Relaxed point defects in GaTaO4 (P2/c)

Each is one defect in a periodic cell, named by the atoms that it adds and removes. Nearby atoms may have rearranged, and its site needn't be the most stable one. Unless it was free, the lattice is the bulk crystal's, which may come from another functional.

One interstitial B atom (BGa16O64Ta16, charge +2, atomic moments summing to 0.8 μB), loosely relaxed in r2SCAN:
97
Lattice="9.1891 -5.5747 -0.0015 -9.1891 -5.5747 0.0015 0.09 -5.5747 -9.9316" pbc="T T T"
O -1.152 -14.552 -9.505
O -0.985 -11.76 -9.508
O 3.609 -11.759 -9.546
O -5.548 -11.747 -9.541
O -5.74 -8.969 -9.517
O -1.157 -8.98 -9.535
O 3.439 -8.985 -9.523
O -0.953 -6.169 -9.509
Ga 0.094 -15.803 -8.679
Ta -2.217 -12.948 -8.682
Ta 2.352 -12.906 -8.685
Ga 0.043 -10.25 -8.679
Ga -4.475 -10.213 -8.721
Ga 4.675 -10.248 -8.696
Ta -2.206 -7.341 -8.698
Ta 2.392 -7.318 -8.713
O 5.724 -11.771 -7.853
O -3.456 -11.743 -7.879
O 1.297 -8.987 -7.871
O 1.303 -14.553 -7.838
O 1.109 -11.763 -7.811
O -3.272 -8.975 -7.844
O 5.902 -8.995 -7.832
O 1.133 -6.199 -7.832
O -5.598 -10.523 -7.064
O 3.596 -10.537 -7.069
O -5.785 -7.744 -7.052
O -1.183 -7.73 -7.051
O 3.397 -7.727 -7.054
O -1.248 -13.302 -6.98
O -0.987 -10.514 -7.028
O -0.965 -4.946 -7.032
Ta 2.317 -9.371 -6.309
Ga 4.65 -6.393 -6.329
Ga 0.048 -12.062 -6.188
Ta -2.251 -9.357 -6.203
Ta 6.951 -9.41 -6.23
Ta -6.841 -9.345 -6.203
Ga -4.534 -6.516 -6.237
Ga 0.063 -6.482 -6.216
O 5.705 -10.563 -5.38
O -3.531 -10.534 -5.36
O 5.686 -7.762 -5.37
O -3.291 -7.738 -5.351
O 1.311 -7.736 -5.353
O 1.282 -13.335 -5.348
O 1.142 -10.49 -5.345
O 1.16 -4.999 -5.31
O -0.987 -11.79 -4.564
O -5.788 -9.086 -4.558
O -1.198 -8.989 -4.559
O 3.538 -9.009 -4.641
O -5.61 -6.283 -4.603
O -0.991 -6.193 -4.577
O -1.284 -3.405 -4.529
B 4.619 -8.042 -4.4
O 3.841 -6.717 -4.413
Ga 4.596 -10.464 -3.743
Ga 0.027 -10.275 -3.739
Ga -4.465 -10.215 -3.677
Ta -6.87 -7.403 -3.69
Ta -2.229 -7.361 -3.723
Ga 0.013 -4.635 -3.733
Ta 2.11 -7.383 -3.627
Ta 7.053 -7.383 -3.545
O 5.401 -8.693 -3.268
O 1.128 -11.752 -2.881
O -3.29 -8.952 -2.856
O 1.287 -8.988 -2.908
O -3.484 -6.182 -2.857
O 1.272 -3.415 -2.87
O 1.021 -6.14 -2.819
O 5.765 -6.137 -2.825
O -0.981 -10.481 -2.077
O -5.799 -7.742 -2.074
O -1.21 -7.706 -2.069
O -5.644 -4.954 -2.1
O 3.552 -4.959 -2.138
O -1.084 -4.884 -2.131
O 3.289 -7.703 -2.048
O -1.087 -2.069 -1.978
Ta -2.263 -9.366 -1.221
Ta 2.37 -9.349 -1.199
Ga -4.55 -6.473 -1.217
Ga -0.039 -6.446 -1.185
Ga 4.593 -6.446 -1.248
Ta 2.32 -3.799 -1.22
Ta -2.26 -3.701 -1.237
Ga 0.105 -0.824 -1.19
O 1.091 -10.493 -0.362
O -3.333 -7.731 -0.383
O 1.229 -7.727 -0.379
O 5.841 -7.703 -0.437
O -3.556 -4.902 -0.432
O 1.035 -4.934 -0.384
O 5.651 -4.928 -0.389
O 1.286 -2.152 -0.399

One interstitial Al atom (AlGa16O64Ta16, charge +3), loosely relaxed in r2SCAN:
97
Lattice="9.1891 -5.5747 -0.0015 -9.1891 -5.5747 0.0015 0.09 -5.5747 -9.9316" pbc="T T T"
O 3.642 -11.772 -9.554
O -5.713 -8.991 -9.583
O -1.173 -9.007 -9.555
O -1.132 -14.569 -9.525
O -5.55 -11.781 -9.535
O -0.963 -11.774 -9.519
O 3.462 -8.997 -9.541
O -0.939 -6.198 -9.55
Ga 0.098 -15.821 -8.703
Ta -2.205 -12.943 -8.694
Ta 2.398 -12.944 -8.709
Ga -4.504 -10.252 -8.694
Ga 4.697 -10.252 -8.71
Ga 0.096 -10.223 -8.703
Ta -2.2 -7.36 -8.716
Ta 2.393 -7.362 -8.688
O 1.326 -14.57 -7.878
O 1.157 -11.773 -7.885
O 5.745 -11.779 -7.866
O -3.268 -8.997 -7.862
O 1.132 -6.197 -7.853
O -3.447 -11.771 -7.848
O 1.368 -9.01 -7.848
O 5.907 -8.992 -7.82
O 3.644 -10.559 -7.07
O -5.586 -10.536 -7.06
O -0.946 -10.507 -7.075
O -5.765 -7.771 -7.079
O -1.181 -7.737 -7.075
O -1.214 -13.297 -7.008
O 3.438 -7.735 -7.03
O -0.975 -4.926 -7.04
Ga 0.13 -12.046 -6.29
Ta 2.424 -9.387 -6.255
Ga -4.508 -6.544 -6.254
Ga 0.015 -6.459 -6.251
Ga 4.671 -6.435 -6.266
Ta -6.849 -9.382 -6.224
Ta -2.229 -9.381 -6.234
Ta 6.943 -9.373 -6.23
O 1.291 -13.334 -5.389
O -3.5 -10.535 -5.359
O 1.19 -10.51 -5.368
O 5.736 -10.549 -5.359
O -3.272 -7.756 -5.372
O 1.243 -7.758 -5.417
O 1.159 -5.031 -5.304
O 5.839 -7.726 -5.205
O -0.922 -11.694 -4.681
O -5.806 -9.044 -4.589
O -1.175 -8.995 -4.585
O -5.587 -6.286 -4.624
O -0.993 -6.2 -4.564
O -1.171 -3.364 -4.551
O 3.504 -8.995 -4.543
O 3.629 -6.403 -4.51
Ga 0.088 -10.225 -3.761
Ta 2.01 -7.314 -3.767
Ga -4.542 -10.216 -3.736
Al 4.645 -7.796 -3.736
Ta -6.861 -7.403 -3.73
Ta -2.224 -7.405 -3.741
Ta 7.281 -7.314 -3.712
Ga -4.539 -4.932 -3.736
Ga 0.017 -4.651 -3.711
O 5.662 -6.402 -2.963
O 1.097 -11.774 -2.906
O -3.279 -9.045 -2.881
O 5.789 -8.995 -2.931
O 1.276 -8.939 -2.92
O 1.28 -3.42 -2.886
O -3.496 -6.286 -2.845
O 1.026 -6.12 -2.789
O 3.452 -7.726 -2.27
O -1.054 -10.605 -2.168
O -5.812 -7.755 -2.1
O -1.187 -7.761 -2.084
O -5.629 -4.975 -2.112
O 3.603 -4.961 -2.115
O -1.087 -4.935 -2.106
O -1.143 -2.182 -2.057
Ta -2.235 -9.381 -1.246
Ta 2.354 -9.373 -1.244
Ga -4.576 -6.544 -1.215
Ga -0.027 -6.473 -1.183
Ga 4.622 -6.431 -1.206
Ta -2.32 -3.813 -1.214
Ta 2.333 -3.805 -1.238
Ga 0.088 -0.885 -1.22
O 1.317 -7.721 -0.464
O 1.079 -10.501 -0.433
O -3.319 -7.77 -0.391
O 5.854 -7.734 -0.445
O -3.54 -4.984 -0.401
O 5.69 -4.96 -0.412
O 1.049 -4.933 -0.399
O 1.284 -2.164 -0.398

One interstitial Al atom (AlGa16O64Ta16, charge +1), loosely relaxed in r2SCAN:
97
Lattice="9.1891 -5.5747 -0.0015 -9.1891 -5.5747 0.0015 0.09 -5.5747 -9.9316" pbc="T T T"
O -5.547 -11.778 -9.551
O -0.971 -11.738 -9.566
O -1.133 -14.58 -9.475
O 3.615 -11.783 -9.55
O -5.733 -8.996 -9.532
O -1.117 -8.955 -9.495
O 3.398 -8.981 -9.516
O -0.98 -6.185 -9.539
Ga 0.115 -15.824 -8.659
Ta 2.381 -12.951 -8.665
Ga -4.522 -10.281 -8.699
Ga 0.072 -10.32 -8.71
Ga 4.588 -10.296 -8.701
Ta 2.355 -7.315 -8.714
Ta -2.268 -13.013 -8.576
Ta -2.225 -7.293 -8.646
O 5.743 -9.026 -7.988
O -3.279 -8.988 -7.897
O 1.284 -8.976 -7.885
O 1.339 -14.55 -7.83
O -3.485 -11.753 -7.801
O 5.694 -11.766 -7.812
O 1.2 -11.725 -7.842
O 1.11 -6.192 -7.828
O -5.589 -10.502 -7.053
O -0.992 -4.918 -7.064
O -1.003 -13.168 -6.992
O -0.954 -10.485 -7.048
O 3.586 -10.511 -6.998
O -5.757 -7.714 -7.024
O -1.217 -7.703 -7.033
O 3.369 -7.705 -7.05
Ta 6.993 -9.113 -6.452
Ta -2.283 -9.401 -6.284
Ta 2.303 -9.32 -6.277
Ga 0.163 -11.981 -6.17
Ta -6.794 -9.322 -6.188
Ga 4.618 -6.468 -6.205
Ga -4.489 -6.419 -6.153
Ga -0.008 -6.411 -6.186
O -3.311 -7.771 -5.378
O 1.217 -7.687 -5.354
O 5.899 -7.699 -5.377
O 1.111 -4.934 -5.36
O 1.336 -13.295 -5.318
O -3.489 -10.526 -5.342
O 1.123 -10.493 -5.324
O 5.736 -10.444 -5.255
O -1.178 -9.047 -4.613
O 3.322 -8.902 -4.609
O -5.594 -6.178 -4.559
O 3.549 -6.19 -4.575
O -0.978 -11.781 -4.533
O -5.78 -8.988 -4.536
O -1.14 -6.179 -4.499
O -1.236 -3.526 -4.476
Ga 4.374 -10.161 -3.765
Al -2.29 -4.887 -3.816
Ga -4.59 -10.295 -3.72
Ga 0.055 -10.257 -3.684
Ta -2.261 -7.668 -3.707
Ta -6.826 -7.334 -3.681
Ta 2.279 -7.341 -3.731
Ta 6.949 -7.335 -3.74
Ga 0.261 -4.611 -3.704
O -3.377 -6.188 -2.99
O -3.339 -9.07 -2.865
O 5.897 -9.126 -2.944
O 1.277 -8.983 -2.874
O 5.651 -6.259 -2.888
O 1.31 -3.346 -2.851
O 1.1 -11.756 -2.848
O 1.039 -6.18 -2.847
O -1.143 -4.875 -2.242
O -1.047 -10.496 -2.076
O -1.179 -7.775 -2.095
O -5.762 -7.722 -2.075
O 3.364 -7.74 -2.106
O -5.625 -4.959 -2.086
O 3.542 -4.958 -2.089
O -1.249 -2.145 -2.071
Ga -4.511 -6.466 -1.262
Ga 4.586 -6.488 -1.254
Ta 2.305 -9.35 -1.217
Ga -0.032 -6.499 -1.2
Ta 2.334 -3.78 -1.206
Ga -0.004 -0.877 -1.241
Ta -2.292 -9.365 -1.114
Ta -2.26 -3.726 -1.099
O -3.31 -7.74 -0.503
O 1.025 -4.922 -0.456
O 1.066 -10.516 -0.373
O 1.266 -7.739 -0.389
O 5.848 -7.745 -0.404
O 5.637 -5.004 -0.398
O -3.538 -4.935 -0.413
O 1.246 -2.13 -0.417

One interstitial Al atom (AlGa16O64Ta16, charge +2, atomic moments summing to 0.8 μB), loosely relaxed in r2SCAN:
97
Lattice="9.1891 -5.5747 -0.0015 -9.1891 -5.5747 0.0015 0.09 -5.5747 -9.9316" pbc="T T T"
O -5.715 -8.988 -9.585
O -1.169 -9.005 -9.552
O -1.129 -14.571 -9.524
O -5.544 -11.785 -9.539
O -0.96 -11.777 -9.518
O 3.642 -11.773 -9.547
O 3.471 -9.001 -9.538
O -0.937 -6.2 -9.537
Ga 0.097 -15.829 -8.701
Ta -2.206 -12.948 -8.692
Ta 2.395 -12.949 -8.711
Ga -4.508 -10.256 -8.707
Ga 4.701 -10.256 -8.705
Ga 0.092 -10.224 -8.708
Ta -2.199 -7.369 -8.712
Ta 2.394 -7.369 -8.68
O 1.322 -14.569 -7.88
O -3.443 -11.769 -7.854
O 1.156 -11.776 -7.887
O 5.741 -11.783 -7.864
O -3.277 -9.002 -7.868
O 1.354 -9.013 -7.861
O 1.131 -6.199 -7.856
O 5.907 -8.991 -7.824
O 3.642 -10.551 -7.068
O -5.591 -10.534 -7.072
O -0.95 -10.508 -7.077
O -5.765 -7.766 -7.077
O -1.18 -7.733 -7.062
O -1.211 -13.293 -7.007
O 3.445 -7.727 -7.023
O -0.979 -4.926 -7.039
Ga 0.132 -12.039 -6.285
Ta 2.418 -9.368 -6.262
Ga -4.512 -6.534 -6.253
Ga 4.674 -6.425 -6.265
Ta -6.847 -9.38 -6.225
Ta -2.228 -9.376 -6.241
Ta 6.944 -9.366 -6.224
Ga 0.022 -6.459 -6.247
O 1.294 -13.333 -5.392
O -3.498 -10.528 -5.356
O 1.189 -10.51 -5.376
O 5.733 -10.546 -5.363
O -3.278 -7.752 -5.372
O 1.242 -7.759 -5.425
O 1.156 -5.022 -5.313
O 5.836 -7.723 -5.213
O -0.914 -11.704 -4.677
O -5.801 -9.047 -4.589
O -1.177 -8.994 -4.585
O -5.587 -6.286 -4.621
O -0.993 -6.203 -4.56
O -1.158 -3.381 -4.556
O 3.503 -8.99 -4.537
O 3.628 -6.403 -4.506
Ga 0.08 -10.24 -3.769
Ga -4.543 -10.228 -3.735
Al 4.649 -7.787 -3.739
Ta -6.864 -7.406 -3.729
Ta -2.226 -7.41 -3.745
Ta 2.012 -7.331 -3.749
Ta 7.282 -7.335 -3.706
Ga -4.544 -4.926 -3.739
Ga 0.024 -4.659 -3.711
O 5.666 -6.403 -2.963
O 1.1 -11.781 -2.906
O -3.284 -9.045 -2.882
O 1.258 -8.963 -2.919
O 5.788 -8.996 -2.939
O 1.281 -3.422 -2.89
O -3.495 -6.284 -2.85
O 1.02 -6.125 -2.789
O 3.467 -7.726 -2.256
O -1.055 -10.598 -2.16
O -5.807 -7.753 -2.1
O -1.192 -7.759 -2.082
O -5.63 -4.973 -2.116
O 3.6 -4.955 -2.112
O -1.084 -4.937 -2.104
O -1.132 -2.175 -2.031
Ta 2.349 -9.368 -1.257
Ta -2.233 -9.382 -1.246
Ga -4.573 -6.535 -1.215
Ga -0.03 -6.467 -1.187
Ga 4.623 -6.43 -1.205
Ta -2.314 -3.798 -1.228
Ta 2.332 -3.797 -1.232
Ga 0.087 -0.883 -1.214
O 1.313 -7.719 -0.465
O 1.082 -10.5 -0.43
O -3.32 -7.768 -0.393
O 5.852 -7.733 -0.441
O -3.538 -4.977 -0.408
O 5.691 -4.961 -0.408
O 1.05 -4.934 -0.402
O 1.287 -2.164 -0.403

One interstitial Zn atom (Ga16O64Ta16Zn, charge +2), loosely relaxed in r2SCAN:
97
Lattice="9.1891 -5.5747 -0.0015 -9.1891 -5.5747 0.0015 0.09 -5.5747 -9.9316" pbc="T T T"
O -5.732 -8.991 -9.562
O -1.149 -14.567 -9.528
O -5.562 -11.782 -9.534
O -0.975 -11.767 -9.523
O 3.631 -11.776 -9.543
O -1.164 -8.995 -9.533
O 3.447 -8.995 -9.531
O -0.954 -6.197 -9.547
Ga 0.084 -15.813 -8.698
Ta -2.216 -12.943 -8.695
Ta 2.382 -12.941 -8.699
Ga -4.516 -10.252 -8.692
Ga 4.682 -10.251 -8.702
Ga 0.083 -10.23 -8.698
Ta -2.211 -7.356 -8.713
Ta 2.375 -7.356 -8.684
O 1.316 -14.566 -7.865
O -3.464 -11.776 -7.851
O 1.144 -11.765 -7.871
O 5.728 -11.781 -7.859
O -3.281 -8.996 -7.863
O 1.328 -8.994 -7.861
O 5.898 -8.992 -7.831
O 1.12 -6.195 -7.846
O 3.616 -10.56 -7.074
O -5.598 -10.535 -7.068
O -0.976 -10.517 -7.069
O -5.778 -7.765 -7.066
O -1.196 -7.734 -7.067
O -0.995 -4.931 -7.055
O -1.192 -13.307 -7.04
O 3.413 -7.744 -7.026
Ga 0.102 -12.052 -6.274
Ta 2.378 -9.402 -6.26
Ga 4.654 -6.441 -6.257
Ta -6.854 -9.384 -6.216
Ta -2.246 -9.375 -6.23
Ta 6.93 -9.362 -6.228
Ga -4.525 -6.529 -6.244
Ga 0.004 -6.454 -6.242
O 1.284 -13.328 -5.383
O -3.51 -10.527 -5.364
O 1.135 -10.526 -5.378
O 5.704 -10.53 -5.365
O 1.221 -7.753 -5.405
O -3.289 -7.749 -5.371
O 5.915 -7.697 -5.315
O 1.11 -4.993 -5.33
O -0.941 -11.72 -4.643
O 3.369 -9.078 -4.56
O -5.814 -9.036 -4.58
O -1.195 -9 -4.58
O -5.598 -6.287 -4.611
O 3.549 -6.296 -4.557
O -1.023 -6.194 -4.567
O -1.172 -3.378 -4.564
Ta 2.052 -7.333 -3.76
Ga -4.556 -10.239 -3.731
Ga 0.072 -10.231 -3.748
Zn 4.632 -7.83 -3.733
Ta -6.874 -7.406 -3.727
Ta -2.24 -7.405 -3.735
Ta 7.213 -7.333 -3.705
Ga -4.556 -4.909 -3.73
Ga 0.007 -4.657 -3.713
O 1.098 -11.77 -2.896
O 5.892 -9.079 -2.904
O -3.3 -9.036 -2.88
O 1.248 -8.953 -2.898
O 5.715 -6.293 -2.91
O 1.27 -3.425 -2.882
O -3.515 -6.287 -2.848
O 1.019 -6.146 -2.82
O 3.35 -7.699 -2.15
O -1.036 -10.568 -2.134
O -1.208 -7.754 -2.081
O -5.825 -7.749 -2.091
O -5.629 -4.957 -2.099
O -1.061 -4.952 -2.086
O 3.584 -4.953 -2.101
O -1.147 -2.178 -2.058
Ta -2.258 -9.383 -1.244
Ta 2.336 -9.362 -1.235
Ga -4.589 -6.532 -1.216
Ga -0.024 -6.479 -1.191
Ga 4.611 -6.44 -1.209
Ta -2.302 -3.827 -1.205
Ta 2.322 -3.801 -1.232
Ga 0.071 -0.879 -1.221
O 1.07 -10.504 -0.409
O -3.335 -7.764 -0.395
O 1.268 -7.731 -0.422
O 5.85 -7.742 -0.44
O -3.542 -4.985 -0.391
O 5.672 -4.959 -0.396
O 1.05 -4.943 -0.396
O 1.27 -2.159 -0.397

One interstitial Zn atom (Ga16O64Ta16Zn, atomic moments summing to 1.7 μB), loosely relaxed in r2SCAN:
97
Lattice="9.1891 -5.5747 -0.0015 -9.1891 -5.5747 0.0015 0.09 -5.5747 -9.9316" pbc="T T T"
O -5.735 -8.99 -9.551
O -1.145 -14.569 -9.529
O -5.558 -11.79 -9.534
O -0.974 -11.775 -9.525
O 3.623 -11.771 -9.533
O -1.151 -9.004 -9.511
O 3.463 -9.002 -9.525
O -0.952 -6.198 -9.535
Ga 0.082 -15.826 -8.696
Ta -2.216 -12.948 -8.691
Ta 2.382 -12.949 -8.706
Ga -4.521 -10.26 -8.707
Ga 4.686 -10.259 -8.687
Ga 0.083 -10.243 -8.698
Ta -2.213 -7.379 -8.725
Ta 2.377 -7.378 -8.671
O 1.31 -14.569 -7.864
O -3.455 -11.771 -7.86
O 1.14 -11.775 -7.87
O 5.723 -11.79 -7.86
O -3.296 -9.003 -7.867
O 1.317 -9.004 -7.883
O 1.117 -6.198 -7.857
O 5.902 -8.989 -7.84
O -5.598 -10.528 -7.072
O -0.979 -10.518 -7.061
O 3.619 -10.543 -7.065
O -5.779 -7.76 -7.064
O -1.198 -7.734 -7.056
O -0.998 -4.924 -7.056
O -1.183 -13.299 -7.039
O 3.432 -7.728 -7.019
Ga 0.105 -12.039 -6.262
Ta 2.371 -9.364 -6.251
Ga 4.662 -6.429 -6.256
Ta -6.853 -9.379 -6.214
Ta -2.245 -9.363 -6.24
Ta 6.931 -9.346 -6.211
Ga -4.533 -6.51 -6.25
Ga -0.001 -6.45 -6.249
O 1.287 -13.329 -5.385
O -3.51 -10.516 -5.364
O 1.129 -10.521 -5.386
O 5.704 -10.528 -5.371
O -3.302 -7.74 -5.373
O 1.196 -7.746 -5.438
O 5.903 -7.694 -5.335
O 1.111 -4.987 -5.344
O -0.933 -11.737 -4.632
O -5.808 -9.04 -4.578
O -1.198 -9.004 -4.572
O -5.6 -6.29 -4.609
O 3.549 -6.294 -4.551
O -1.027 -6.201 -4.566
O -1.147 -3.404 -4.563
O 3.379 -9.088 -4.542
Ga 0.059 -10.253 -3.755
Ta 2.059 -7.375 -3.771
Ga -4.558 -10.259 -3.731
Zn 4.634 -7.82 -3.734
Ta -6.871 -7.411 -3.72
Ta -2.244 -7.412 -3.745
Ta 7.207 -7.371 -3.695
Ga -4.557 -4.906 -3.73
Ga 0.02 -4.679 -3.709
O 1.104 -11.776 -2.895
O 5.888 -9.086 -2.922
O -3.306 -9.039 -2.882
O 1.225 -8.98 -2.9
O -3.513 -6.29 -2.852
O 5.716 -6.294 -2.912
O 1.275 -3.428 -2.89
O 1.011 -6.163 -2.833
O -1.038 -10.563 -2.122
O -1.212 -7.755 -2.08
O -5.813 -7.74 -2.091
O 3.364 -7.696 -2.131
O -5.628 -4.952 -2.092
O -1.053 -4.947 -2.079
O 3.583 -4.942 -2.1
O -1.122 -2.172 -2.025
Ta -2.259 -9.379 -1.246
Ta 2.334 -9.346 -1.25
Ga -4.583 -6.511 -1.211
Ga -0.029 -6.464 -1.204
Ga 4.602 -6.428 -1.208
Ta -2.295 -3.791 -1.21
Ta 2.321 -3.787 -1.22
Ga 0.076 -0.874 -1.212
O 1.07 -10.497 -0.407
O -3.336 -7.76 -0.399
O 1.258 -7.722 -0.426
O 5.832 -7.729 -0.446
O -3.544 -4.969 -0.4
O 5.673 -4.952 -0.391
O 1.053 -4.944 -0.404
O 1.273 -2.158 -0.409

One interstitial Zn atom (Ga16O64Ta16Zn, charge -2), loosely relaxed in r2SCAN:
97
Lattice="9.1891 -5.5747 -0.0015 -9.1891 -5.5747 0.0015 0.09 -5.5747 -9.9316" pbc="T T T"
O -1.158 -14.546 -9.535
O -5.544 -11.774 -9.53
O -0.978 -11.763 -9.523
O 3.626 -11.747 -9.52
O -5.774 -8.952 -9.525
O 3.472 -8.993 -9.512
O -0.935 -6.162 -9.475
O -1.14 -8.977 -9.444
Ga -4.506 -10.193 -8.789
Ga 0.112 -15.795 -8.705
Ta 2.394 -12.979 -8.735
Ta -2.238 -12.923 -8.707
Ga 4.677 -10.263 -8.661
Ga 0.073 -10.245 -8.684
Ta -2.149 -7.386 -8.712
Ta 2.413 -7.334 -8.673
O -3.463 -11.754 -7.864
O 1.117 -11.808 -7.873
O 5.732 -11.801 -7.866
O -3.305 -8.979 -7.852
O 1.327 -8.997 -7.876
O 5.911 -8.997 -7.866
O 1.299 -14.559 -7.832
O 1.144 -6.202 -7.827
O -1.189 -13.318 -7.067
O -5.585 -10.513 -7.108
O -0.995 -10.535 -7.055
O -5.789 -7.748 -7.055
O 3.604 -10.516 -7.046
O -1.188 -7.735 -7.021
O 3.435 -7.745 -7.045
O -0.978 -4.925 -7.037
Ta -2.27 -9.388 -6.251
Ga -4.539 -6.507 -6.272
Ga 4.642 -6.426 -6.268
Ga 0.066 -12.095 -6.234
Ta -6.831 -9.388 -6.214
Ta 2.298 -9.36 -6.223
Ta 6.924 -9.348 -6.225
Ga 0.064 -6.486 -6.215
O 1.3 -13.355 -5.367
O 1.113 -10.579 -5.423
O 5.701 -10.55 -5.401
O -3.517 -10.523 -5.379
O 1.233 -7.806 -5.424
O -3.319 -7.743 -5.386
O 5.893 -7.723 -5.419
O 1.114 -4.981 -5.352
O -0.941 -11.849 -4.593
O -5.788 -9.04 -4.58
O -1.257 -9.035 -4.591
O -5.605 -6.292 -4.626
O 3.557 -6.265 -4.586
O -1.004 -6.244 -4.561
O -1.156 -3.471 -4.567
O 3.34 -9.094 -4.527
Zn 4.624 -7.752 -3.855
Ga 4.599 -10.485 -3.754
Ga -0.069 -10.39 -3.793
Ta -2.262 -7.432 -3.76
Ga -4.574 -10.31 -3.742
Ta -6.863 -7.415 -3.711
Ga 0.063 -4.722 -3.722
Ta 2.053 -7.529 -3.567
Ta 7.14 -7.566 -3.549
O 1.011 -9.13 -2.974
O 5.77 -9.144 -2.992
O 1.129 -11.801 -2.898
O -3.322 -9.05 -2.891
O -3.525 -6.3 -2.895
O 5.74 -6.301 -2.897
O 1.305 -3.454 -2.883
O 1.022 -6.186 -2.799
O -1.083 -10.558 -2.076
O -5.799 -7.727 -2.079
O -1.245 -7.728 -2.079
O 3.513 -7.648 -2.069
O -5.665 -4.952 -2.136
O -1.024 -4.927 -2.109
O 3.599 -4.924 -2.076
O -0.965 -2.08 -1.903
Ta 2.323 -9.215 -1.418
Ta -2.211 -3.641 -1.345
Ta -2.264 -9.357 -1.248
Ga -4.558 -6.4 -1.222
Ga -0.059 -6.426 -1.203
Ga 4.661 -6.401 -1.183
Ta 2.343 -3.774 -1.208
Ga 0.159 -0.776 -1.169
O 1.068 -10.461 -0.382
O -3.355 -7.725 -0.401
O 1.233 -7.679 -0.446
O 5.884 -7.688 -0.421
O -3.542 -4.913 -0.437
O 1.058 -4.913 -0.391
O 5.666 -4.927 -0.374
O 1.324 -2.153 -0.378

One interstitial Zn atom (Ga16O64Ta16Zn, charge -1, atomic moments summing to 0.8 μB), loosely relaxed in r2SCAN:
97
Lattice="9.1891 -5.5747 -0.0015 -9.1891 -5.5747 0.0015 0.09 -5.5747 -9.9316" pbc="T T T"
O -1.161 -14.554 -9.538
O -5.547 -11.777 -9.534
O -0.986 -11.766 -9.529
O 3.636 -11.748 -9.517
O -5.762 -8.965 -9.52
O -1.155 -9 -9.473
O 3.46 -8.99 -9.523
O -0.942 -6.183 -9.495
Ga 0.119 -15.803 -8.72
Ta 2.412 -12.988 -8.738
Ta -2.241 -12.93 -8.704
Ga -4.535 -10.211 -8.744
Ga 0.089 -10.249 -8.689
Ga 4.665 -10.249 -8.664
Ta -2.172 -7.362 -8.69
Ta 2.398 -7.342 -8.683
O -3.466 -11.759 -7.858
O 1.13 -11.804 -7.895
O 5.731 -11.786 -7.854
O -3.301 -8.979 -7.861
O 1.33 -8.998 -7.872
O 5.907 -8.995 -7.853
O 1.299 -14.561 -7.837
O 1.138 -6.203 -7.832
O -1.187 -13.319 -7.065
O -5.593 -10.518 -7.09
O -0.989 -10.531 -7.072
O -5.787 -7.746 -7.05
O 3.432 -7.74 -7.05
O 3.61 -10.512 -7.038
O -1.183 -7.738 -7.033
O -0.981 -4.933 -7.046
Ga 0.097 -12.085 -6.284
Ta -2.266 -9.392 -6.255
Ga -4.547 -6.499 -6.254
Ga 4.633 -6.431 -6.255
Ta -6.847 -9.385 -6.213
Ta 6.939 -9.356 -6.23
Ta 2.313 -9.346 -6.215
Ga 0.071 -6.489 -6.211
O 1.291 -13.343 -5.375
O 1.119 -10.577 -5.427
O -3.517 -10.519 -5.38
O 5.712 -10.536 -5.376
O 1.242 -7.802 -5.413
O -3.315 -7.74 -5.389
O 5.914 -7.709 -5.386
O 1.105 -4.976 -5.348
O -0.961 -11.805 -4.661
O -5.801 -9.031 -4.579
O -1.253 -9.028 -4.597
O -5.6 -6.282 -4.608
O 3.567 -6.271 -4.572
O -1.01 -6.235 -4.561
O -1.154 -3.442 -4.559
O 3.365 -9.09 -4.517
Ga -0.047 -10.36 -3.809
Zn 4.642 -7.755 -3.817
Ta -2.263 -7.428 -3.762
Ga -4.583 -10.295 -3.746
Ta -6.866 -7.41 -3.721
Ga -4.561 -4.894 -3.739
Ga 0.05 -4.718 -3.715
Ta 2.064 -7.514 -3.557
Ta 7.195 -7.458 -3.616
O 1.028 -9.126 -2.973
O 1.086 -11.819 -2.912
O 5.85 -9.091 -2.941
O -3.325 -9.043 -2.892
O -3.513 -6.285 -2.877
O 5.759 -6.29 -2.904
O 1.293 -3.451 -2.886
O 1.012 -6.183 -2.796
O -1.097 -10.585 -2.107
O -5.815 -7.728 -2.083
O -1.241 -7.74 -2.083
O 3.525 -7.648 -2.06
O -5.632 -4.944 -2.128
O -1.047 -4.929 -2.096
O 3.601 -4.926 -2.078
O -1.043 -2.132 -1.948
Ta 2.326 -9.222 -1.412
Ta -2.259 -9.365 -1.255
Ta -2.26 -3.731 -1.255
Ga -4.585 -6.442 -1.227
Ga -0.053 -6.448 -1.199
Ga 4.668 -6.399 -1.179
Ta 2.331 -3.784 -1.221
Ga 0.129 -0.799 -1.184
O 1.059 -10.473 -0.403
O -3.356 -7.73 -0.402
O 1.244 -7.691 -0.446
O 5.889 -7.705 -0.417
O -3.533 -4.931 -0.404
O 1.052 -4.923 -0.397
O 5.671 -4.929 -0.37
O 1.297 -2.159 -0.388
